Relaxed structures: HfZr2NbZn8

One point defect at a time was put into HfZr2NbZn8: Zn vacancy (site 3 of 4); Zn-on-Zr antisite (next to 1 Hf, 12 Zn and 3 Zr); Zr vacancy (next to 1 Nb, 12 Zn and 3 Zr). The perfect cell has 36 atoms. Its lattice was held, and the atoms relaxed.

HfZr2NbZn8 (Cm), relaxed in r2SCAN:
{"group": "Cm", "cell": {"a": 8.878, "b": 5.126, "c": 8.914, "beta": 109.39}, "sites": [["Hf", "2a", 0.4998, 0.5, 0.9996], ["Nb", "2a", 0.1272, 0.5, 0.8818], ["Zn", "2a", 0.064, 0.5, 0.1886], ["Zn", "2a", 0.0654, 0, 0.6975], ["Zn", "2a", 0.314, 0, 0.9421], ["Zn", "2a", 0.3146, 0.5, 0.4437], ["Zn", "4b", 0.3123, 0.2517, 0.1885], ["Zn", "4b", 0.3161, 0.2506, 0.6976], ["Zr", "2a", 0.0048, 0.5, 0.5142], ["Zr", "2a", 0.1262, 0, 0.3786]]}

HfZr2NbZn8 (Cm), relaxed in PBEsol:
{"group": "Cm", "cell": {"a": 8.813, "b": 5.088, "c": 8.841, "beta": 109.41}, "sites": [["Hf", "2a", 0.4999, 0.5, 0.9995], ["Nb", "2a", 0.3728, 0, 0.1181], ["Zn", "2a", 0.1855, 0, 0.5565], ["Zn", "2a", 0.186, 0.5, 0.0578], ["Zn", "2a", 0.4347, 0.5, 0.3028], ["Zn", "2a", 0.4359, 0, 0.811], ["Zn", "4b", 0.1841, 0.2494, 0.3028], ["Zn", "4b", 0.1876, 0.2484, 0.8111], ["Zr", "2a", 0.3736, 0.5, 0.621], ["Zr", "2a", 0.4957, 0, 0.4874]]}

A neutral Zn vacancy (site 3 of 4) in HfZr2NbZn8 (Cm), 36-atom cell, relaxed in r2SCAN:
35
Lattice="-7.6885 -4.439 0 7.6885 -4.439 0 2.5629 1.4797 8.4086" pbc="T T T"
Hf -2.569 -4.426 0.006
Hf 7.677 -4.445 0.005
Zn 2.562 -7.382 0.487
Zn 5.107 -2.968 0.489
Zn 0.073 -3 0.551
Nb -0.025 -5.976 0.96
Nb 5.11 -5.907 1.002
Nb 2.586 -1.436 0.977
Zn -2.563 -5.914 2.537
Zn 2.501 -5.857 2.54
Zn -6.41 -3.703 2.539
Zn -3.835 -3.68 2.545
Zn -1.23 -3.713 2.544
Zn 3.757 -3.675 2.545
Zn 6.394 -3.719 2.544
Zn 0.042 -1.519 2.551
Zr -0.016 -5.955 4.084
Zr -2.542 -1.494 4.066
Zr 2.591 -1.436 4.106
Zn -2.549 -4.439 4.673
Zn 2.558 -4.434 4.656
Zn 0.007 -0.01 4.679
Zr 2.568 -7.377 5.214
Zr 5.113 -2.977 5.211
Zr 0.002 -2.954 5.254
Zn -1.294 -5.179 6.817
Zn 1.284 -5.18 6.808
Zn 3.835 -5.167 6.818
Zn 6.418 -5.172 6.823
Zn -2.558 -2.967 6.817
Zn 2.557 -2.966 6.828
Zn 7.685 -2.97 6.818
Zn 1.282 -0.738 6.848
Zn 3.851 -0.73 6.831
Hf 5.128 -2.961 8.406

A neutral Zn vacancy (site 3 of 4) in HfZr2NbZn8 (Cm), 36-atom cell, relaxed in PBEsol:
35
Lattice="-7.6322 -4.4065 0 7.6322 -4.4065 0 2.5441 1.4688 8.3389" pbc="T T T"
Hf -2.547 -4.394 -0.001
Hf -0.009 -0.008 0.001
Zn 2.543 -7.326 0.483
Zn 5.071 -2.948 0.485
Zn 0.086 -2.987 0.552
Nb -0.023 -5.94 0.949
Nb 5.072 -5.864 0.993
Nb 2.577 -1.422 0.965
Zn -2.544 -5.871 2.519
Zn 2.469 -5.806 2.518
Zn -6.363 -3.676 2.522
Zn -1.208 -3.692 2.53
Zn 6.343 -3.697 2.526
Zn -3.803 -3.647 2.526
Zn 3.715 -3.639 2.523
Zn 0.054 -1.516 2.538
Zr -2.531 -1.478 4.043
Zr -0.023 -5.911 4.063
Zr 2.568 -1.421 4.085
Zn -2.533 -4.404 4.634
Zn 2.525 -4.393 4.611
Zn 0.006 -0.011 4.64
Zr 2.548 -7.327 5.168
Zr 5.078 -2.954 5.168
Zr 0.001 -2.933 5.207
Zn 1.275 -5.143 6.746
Zn -1.282 -5.141 6.756
Zn 3.807 -5.131 6.752
Zn -2.539 -2.943 6.756
Zn 2.54 -2.944 6.768
Zn 7.63 -2.95 6.76
Zn -1.262 -0.728 6.762
Zn 1.274 -0.733 6.794
Zn 3.823 -0.724 6.774
Hf 5.092 -2.941 8.33

A neutral Zn-on-Zr antisite (next to 1 Hf, 12 Zn and 3 Zr) in HfZr2NbZn8 (Cm), 36-atom cell, relaxed in r2SCAN:
36
Lattice="-7.6885 -4.439 0 7.6885 -4.439 0 2.5629 1.4797 8.4086" pbc="T T T"
Hf -0.003 -8.868 0.008
Hf 2.571 -4.446 0.008
Zn -5.119 -2.962 0.487
Zn -0.005 -2.962 0.469
Zn 5.127 -2.952 0.487
Nb -0.021 -5.899 1.006
Nb -2.556 -1.508 1.006
Nb 2.568 -1.477 1.004
Zn -2.586 -5.917 2.546
Zn -3.855 -3.72 2.546
Zn -1.317 -3.72 2.473
Zn 1.301 -3.715 2.495
Zn -0.004 -1.455 2.495
Zn 1.274 -8.117 2.558
Zn 2.588 -5.923 2.559
Zn 3.859 -3.716 2.558
Zn 6.416 -3.675 2.559
Zr 0.004 -5.778 4.129
Zr 2.441 -1.55 4.128
Zr -2.439 -1.546 4.129
Zn -2.605 -4.464 4.666
Zn 2.612 -4.468 4.672
Zn 7.688 -4.382 4.672
Zr -5.121 -2.959 5.198
Zr 5.128 -2.955 5.198
Zn 0.01 -2.954 5.335
Zn -1.309 -5.201 6.827
Zn 1.308 -5.199 6.83
Zn 3.84 -5.175 6.82
Zn 6.403 -5.145 6.83
Zn -2.596 -2.972 6.827
Zn 2.591 -2.974 6.823
Zn 7.69 -2.965 6.82
Zn 1.283 -0.708 6.823
Zn 3.85 -0.737 6.81
Hf -0.009 -2.965 8.327

A neutral Zn-on-Zr antisite (next to 1 Hf, 12 Zn and 3 Zr) in HfZr2NbZn8 (Cm), 36-atom cell, relaxed in PBEsol:
36
Lattice="-7.6322 -4.4065 0 7.6322 -4.4065 0 2.5441 1.4688 8.3389" pbc="T T T"
Hf -0.003 -8.804 0.002
Hf 2.551 -4.413 0.002
Zn -5.083 -2.941 0.483
Zn -0.004 -2.94 0.469
Zn 5.088 -2.932 0.483
Nb -0.02 -5.857 0.996
Nb -2.538 -1.495 0.996
Nb 2.55 -1.466 0.993
Zn 1.265 -8.059 2.538
Zn -2.566 -5.874 2.526
Zn 2.567 -5.879 2.538
Zn -3.826 -3.692 2.526
Zn -1.305 -3.691 2.463
Zn 1.29 -3.687 2.486
Zn 3.829 -3.688 2.538
Zn 6.369 -3.65 2.538
Zn -0.004 -1.446 2.486
Zr 0.004 -5.752 4.1
Zr -2.435 -1.527 4.1
Zr 2.437 -1.53 4.101
Zn -2.581 -4.428 4.629
Zn 2.587 -4.432 4.635
Zn 7.632 -4.356 4.635
Zr -5.083 -2.937 5.156
Zr 5.091 -2.934 5.156
Zn 0.009 -2.933 5.259
Zn -1.297 -5.161 6.768
Zn 1.296 -5.159 6.77
Zn 3.811 -5.137 6.761
Zn 6.356 -5.111 6.77
Zn 2.57 -2.951 6.766
Zn -2.574 -2.949 6.768
Zn 7.633 -2.944 6.761
Zn 1.274 -0.705 6.766
Zn 3.823 -0.731 6.753
Hf -0.009 -2.943 8.256

A neutral Zr vacancy (next to 1 Nb, 12 Zn and 3 Zr) in HfZr2NbZn8 (Cm), 36-atom cell, relaxed in r2SCAN:
35
Lattice="-7.6885 -4.439 0 7.6885 -4.439 0 2.5629 1.4797 8.4086" pbc="T T T"
Zn -5.116 -2.962 0.478
Zn 5.12 -2.962 0.523
Zn 0.002 -2.949 0.478
Nb -2.559 -1.49 0.984
Nb 2.556 -1.471 0.984
Nb 0.011 -5.912 1.193
Zn -2.575 -5.891 2.54
Zn 2.586 -5.896 2.531
Zn -6.418 -3.727 2.524
Zn -3.869 -3.692 2.534
Zn -1.311 -3.695 2.524
Zn 1.312 -3.691 2.531
Zn 6.425 -3.724 2.54
Zn -0.006 -1.504 2.534
Zn 3.866 -3.686 2.555
Zr -2.571 -1.485 4.115
Zr 2.554 -1.484 4.115
Zn -2.661 -4.385 4.678
Zn 2.652 -4.387 4.678
Zn -0.002 -0.112 4.678
Zr 2.326 -7.27 5.141
Zr -0.008 -3.229 5.141
Zr 5.348 -2.831 5.15
Zn 3.849 -5.151 6.811
Zn -2.589 -2.965 6.797
Zn 2.589 -2.97 6.811
Zn -1.265 -0.763 6.795
Zn 1.264 -0.76 6.797
Zn 3.832 -0.714 6.795
Zn -1.303 -5.166 6.892
Zn 1.322 -5.155 6.928
Zn 7.689 -2.984 6.892
Hf 2.573 -7.374 8.389
Hf 0.026 -2.963 8.389
Hf 5.104 -2.972 8.398

A neutral Zr vacancy (next to 1 Nb, 12 Zn and 3 Zr) in HfZr2NbZn8 (Cm), 36-atom cell, relaxed in PBEsol:
35
Lattice="-7.6322 -4.4065 0 7.6322 -4.4065 0 2.5441 1.4688 8.3389" pbc="T T T"
Zn -5.081 -2.938 0.475
Zn 0.003 -2.931 0.475
Zn 5.086 -2.939 0.514
Nb -2.54 -1.478 0.975
Nb 2.538 -1.461 0.975
Nb 0.011 -5.869 1.169
Zn -2.555 -5.85 2.522
Zn 2.563 -5.855 2.515
Zn -6.372 -3.695 2.51
Zn -3.839 -3.666 2.517
Zn -1.298 -3.67 2.51
Zn 1.299 -3.666 2.515
Zn 3.835 -3.661 2.534
Zn 6.377 -3.694 2.522
Zn -0.006 -1.491 2.517
Zr -2.552 -1.474 4.088
Zr 2.536 -1.473 4.088
Zn -2.635 -4.356 4.64
Zn 2.626 -4.359 4.643
Zn -0.002 -0.104 4.64
Zr 2.33 -7.23 5.105
Zr -0.008 -3.18 5.105
Zr 5.291 -2.821 5.109
Zn -2.571 -2.942 6.741
Zn -1.257 -0.756 6.739
Zn 1.255 -0.756 6.741
Zn 3.805 -0.71 6.739
Zn -1.293 -5.128 6.822
Zn 3.821 -5.113 6.756
Zn 7.633 -2.962 6.822
Zn 2.571 -2.948 6.756
Zn 1.311 -5.118 6.856
Hf 2.554 -7.326 8.313
Hf 0.021 -2.938 8.313
Hf 5.071 -2.947 8.321
